Relaxed structures: Pm-3m K3OI(110) on I-42d CuAlS2(110)

2 cells of K3OI(110) on 2 of CuAlS2(110), with [1-10] along [1-10]; the film is strained by +0.4% and −0.7% in the plane and +0.1% along its normal. The learned potential PET-MAD placed the film on the substrate, for up to three pairs of terminations. DFT then relaxed up to 6 Å on each side of the interface, with the rest of the substrate held and the rest of the film rigid, and the same atoms of each slab alone.

The interface (20 Al, 20 Cu, 10 I, 30 K, 10 O and 40 S atoms), relaxed in r2SCAN+rVV10:
130
Lattice="4.3384 6.0726 0 -8.5 6.0726 0 0 0 50.4" pbc="T T F"
S -7.418 5.329 6.593
S -0.998 5.329 6.593
S -3.199 2.352 6.966
S -5.279 8.424 6.966
Al -1.331 3.421 7.514
Cu -5.635 6.247 7.504
Cu 0.784 6.247 7.504
Al -3.411 9.493 7.514
Cu -1.886 5.835 8.614
Cu -3.966 11.908 8.614
S 0.036 2.184 8.774
Al 2.129 3.019 8.795
S -2.045 8.257 8.774
Al 0.048 9.092 8.795
S -4.165 5.283 8.866
S 2.254 5.283 8.866
Cu -1.04 3.022 10.62
Cu -3.121 9.095 10.62
S -7.402 5.323 10.69
S -0.983 5.323 10.69
Al -5.267 6.083 10.661
Al 1.153 6.083 10.661
S -5.289 8.342 10.661
S 1.13 8.342 10.661
Al 0 0 12.533
Cu -4.25 3.036 12.533
Cu 2.169 3.036 12.533
S -4.214 5.333 12.509
S 2.205 5.333 12.509
Al -2.081 6.073 12.533
S 0.008 2.257 12.558
S -2.073 8.33 12.558
S -3.173 2.297 14.424
Al -1.04 3.036 14.399
S -1.033 5.293 14.374
Cu -5.29 6.073 14.399
Cu 1.129 6.073 14.399
S -5.254 8.37 14.424
Al -3.121 9.109 14.399
S -3.114 11.366 14.374
S 0.036 2.297 16.24
S -2.045 8.37 16.24
Cu 0 0 16.265
Al -4.25 3.036 16.265
Al 2.169 3.036 16.265
S -4.242 5.293 16.289
S 2.177 5.293 16.289
Cu -2.081 6.073 16.265
Cu -1.04 3.036 18.131
Al -5.29 6.073 18.131
Al 1.129 6.073 18.131
S -5.283 8.33 18.106
S 1.136 8.33 18.106
Cu -3.121 9.109 18.131
S -7.423 5.333 18.155
S -1.004 5.333 18.155
S 0.014 2.264 20
S -4.178 5.326 19.958
S 2.23 5.32 19.967
Al -8.481 6.082 19.996
Al -2.05 6.084 19.999
S -2.08 8.338 20.009
Cu -6.324 9.095 20.073
Cu 0.08 9.1 20.134
S -0.957 5.265 21.806
S -3.07 11.347 21.815
Al -1.048 2.995 21.866
S -5.227 8.215 21.895
S 1.219 8.195 21.925
Al -3.135 9.066 21.897
Cu -5.117 5.817 22.025
Cu 1.34 5.806 22.063
Al -4.633 3.463 22.918
Al 1.883 3.46 23.046
Cu 3.939 6.23 23.171
Cu -2.365 6.292 23.197
S 0.055 2.328 23.72
S -2.066 8.442 23.76
S -4.141 5.294 24.033
S 2.188 5.319 24.122
K -6.577 6.407 25.818
K -2.229 3.417 25.87
K -3.109 6.813 26.988
K 1.159 3.806 27.056
O -5.497 7.978 27.403
O -1.22 4.961 27.481
I 3.262 6.701 27.612
I -1.008 9.688 27.582
K -0.028 6.616 29.083
K -4.28 9.627 29.056
K -6.432 6.609 29.338
K -2.198 3.592 29.373
K 3.135 6.533 31.095
K -1.123 9.568 31.085
O -3.239 11.091 31.146
I 0.999 3.541 31.155
I -3.264 6.582 31.162
O 1.012 8.06 31.165
K -2.236 3.515 32.966
K -6.486 6.551 32.966
K -0.067 6.551 32.966
K -4.317 9.587 32.966
K 0.974 3.515 34.828
O -1.151 5.033 34.828
K -3.276 6.551 34.828
I 3.143 6.551 34.828
O -5.402 8.069 34.828
I -1.107 9.587 34.828
K -2.236 3.515 36.689
K -6.486 6.551 36.689
K -0.067 6.551 36.689
K -4.317 9.587 36.689
I 0.974 3.515 38.551
I -3.276 6.551 38.551
K 3.143 6.551 38.551
O 1.018 8.069 38.551
K -1.107 9.587 38.551
O -3.232 11.105 38.551
K -2.184 3.586 40.272
K -6.434 6.622 40.272
K 0.013 6.665 40.57
K -4.237 9.701 40.57
O -1.19 4.981 42.203
I 3.275 6.735 42.244
O -5.44 8.018 42.203
I -0.975 9.771 42.244
K 1.181 3.807 42.269
K -3.069 6.843 42.269
K -2.213 3.548 43.821
K -6.463 6.584 43.821

The strained slab of Pm-3m K3OI(110) alone (10 I, 30 K and 10 O atoms), relaxed in r2SCAN+rVV10:
50
Lattice="4.3384 6.0726 0 -8.5 6.0726 0 0 0 32" pbc="T T F"
K -2.227 3.519 7.042
K -6.476 6.557 7.043
K 1.175 3.79 8.558
O -1.195 4.965 8.62
I 3.263 6.712 8.575
K -3.075 6.826 8.557
O -5.445 8.001 8.62
I -0.988 9.748 8.575
K 0.004 6.644 10.279
K -4.246 9.68 10.279
K -2.178 3.592 10.56
K -6.428 6.628 10.561
I 1.006 3.558 12.283
I -3.243 6.594 12.282
K 3.146 6.551 12.283
O 1.017 8.064 12.275
K -1.105 9.587 12.283
O -3.233 11.1 12.276
K -2.235 3.516 14.134
K -6.485 6.552 14.134
K -0.065 6.552 14.134
K -4.315 9.589 14.134
K 0.975 3.516 15.995
O -1.15 5.034 15.995
K -3.275 6.552 15.995
I 3.144 6.552 15.995
O -5.4 8.07 15.995
I -1.106 9.589 15.995
K -2.235 3.516 17.857
K -6.485 6.552 17.857
K -0.065 6.552 17.857
K -4.315 9.589 17.857
I 0.975 3.516 19.718
I -3.275 6.552 19.718
K 3.144 6.552 19.718
O 1.019 8.07 19.718
K -1.106 9.589 19.718
O -3.231 11.107 19.718
K -2.183 3.588 21.439
K -6.433 6.624 21.439
K 0.014 6.666 21.738
K -4.236 9.703 21.738
K 1.183 3.809 23.437
O -1.188 4.983 23.37
I 3.276 6.736 23.412
K -3.068 6.845 23.437
O -5.438 8.019 23.37
I -0.974 9.773 23.412
K -2.212 3.549 24.989
K -6.462 6.585 24.989
